Relaxed structures: GaAs0.5625Sb0.4375/In0.5625Ga0.4375As0.8125Sb0.1875 on InP(001)

Each layer is strained to the substrate's lattice, and an alloy is one quasirandom cell.

A superlattice of the two layers (As34Ga33In15Sb14), relaxed in r2SCAN:
96
Lattice="8.3226 0 0 0 8.3226 0 0 0 35.6733" pbc="T T T"
Ga 0.053 0.049 0.674
Ga 0.007 4.132 0.81
Ga 4.079 8.246 0.832
Ga 4.151 4.227 0.941
As 2.023 0.019 2.172
As 2.04 4.151 2.229
Sb 6.275 8.313 2.248
As 6.278 4.159 2.264
Ga 1.975 6.251 3.536
Ga 2.063 2.081 3.596
Ga 6.249 2.162 3.725
Ga 6.365 6.145 3.703
As 0.046 2.095 5.039
As 4.106 2.098 5.03
As 0.068 6.231 5.076
Sb 4.115 6.236 5.066
Ga 0.088 0.015 6.413
Ga 0.108 4.15 6.427
Ga 4.059 0.122 6.5
Ga 4.044 4.049 6.52
As 2.045 0.04 7.92
Sb 6.266 0.045 7.931
As 2.042 4.124 7.927
Sb 6.269 4.124 7.936
Ga 2.072 6.231 9.241
Ga 1.987 2.094 9.355
Ga 6.242 6.252 9.433
Ga 6.371 2.078 9.553
As 0.076 2.091 10.924
Sb 4.122 2.091 10.902
Sb 0.055 6.244 10.91
Sb 4.101 6.23 10.9
Ga 4.028 0.004 12.438
Ga 0.123 0.109 12.376
Ga 0.037 4.064 12.403
Ga 4.148 4.155 12.493
Sb 6.247 0.029 13.823
As 2.065 4.136 13.832
As 6.278 4.118 13.803
As 2.067 0.034 13.901
Ga 6.342 6.134 15.21
Ga 2.018 6.209 15.19
Ga 2.099 2.128 15.281
Ga 6.226 2.175 15.334
As 0.018 2.105 16.618
As 0.019 6.204 16.596
As 4.147 2.199 16.718
Sb 4.182 6.146 16.705
In 0.049 8.306 18.142
In 8.314 4.161 18.219
In 4.114 0.101 18.278
Ga 4.174 4.075 18.311
As 2.149 4.16 19.676
As 6.186 4.094 19.774
As 2.035 8.288 19.835
Sb 6.295 0.072 19.953
In 1.985 2.131 21.284
Ga 6.346 2.243 21.371
In 2.092 6.151 21.366
In 6.224 6.094 21.489
Sb 4.236 2.189 22.876
As 8.253 2.241 22.901
As 0.036 6.115 23.004
As 4.117 6.091 23.027
In 0.026 0.047 24.373
In 4.093 8.262 24.441
Ga 8.316 4.148 24.47
Ga 4.17 4.18 24.543
As 2.07 4.078 25.838
As 6.253 4.169 25.93
As 2.057 0.103 26.031
Sb 6.23 8.299 26.135
Ga 2.095 2.164 27.377
In 2.093 6.18 27.409
Ga 6.228 2.224 27.461
Ga 6.238 6.079 27.496
As 0.025 2.152 28.749
As 4.141 2.226 28.83
As 4.25 6.09 28.942
As 8.243 6.169 28.859
In 0.03 0.022 30.27
In 4.136 0.03 30.299
Ga 4.186 4.12 30.429
In 8.301 4.132 30.453
As 2.183 4.18 31.834
As 2.07 8.278 31.883
Sb 6.26 0.088 32.047
As 6.152 4.076 31.971
In 2.03 2.095 33.371
Ga 6.299 2.199 33.539
In 2.097 6.199 33.49
In 6.22 6.134 33.607
As 8.281 2.145 34.984
Sb 4.203 2.109 35.075
As 0.032 6.2 35.111
As 4.121 6.203 35.164
